Relaxed structures: Fm-3m Co(110) on P42/mnm RuO2(100)

3 cells of Co(110) on 2 of RuO2(100), with [1-1-2] along [010]; the film is strained by +4.2% and +2.5% in the plane and −3.7% along its normal. The learned potential PET-MAD placed the film on the substrate, for up to three pairs of terminations. DFT then relaxed up to 6 Å on each side of the interface, with the rest of the substrate held and the rest of the film rigid, and the same atoms of each slab alone.

The strained slab of Fm-3m Co(110) alone (Co30), relaxed in r2SCAN+rVV10:
30
Lattice="0 4.4686 0 -6.2205 0 0 0 0 24" pbc="T T F"
Co -4.822 0.357 6.704
Co -0.675 1.846 6.704
Co -2.748 3.336 6.704
Co -2.747 1.101 7.703
Co -4.821 2.59 7.703
Co -0.674 4.08 7.703
Co -4.821 0.356 8.965
Co -0.674 1.846 8.965
Co -2.748 3.335 8.965
Co -2.748 1.101 10.153
Co -4.821 2.591 10.153
Co -0.674 4.08 10.153
Co -4.821 0.356 11.375
Co -0.674 1.846 11.375
Co -2.748 3.335 11.375
Co -2.748 1.101 12.596
Co -4.821 2.591 12.596
Co -0.674 4.08 12.596
Co -4.821 0.356 13.789
Co -0.674 1.846 13.789
Co -2.748 3.335 13.789
Co -2.748 1.101 14.981
Co -4.821 2.591 14.981
Co -0.674 4.08 14.981
Co -4.821 0.356 16.174
Co -0.674 1.846 16.174
Co -2.748 3.335 16.174
Co -2.748 1.101 17.366
Co -4.821 2.591 17.366
Co -0.674 4.08 17.366
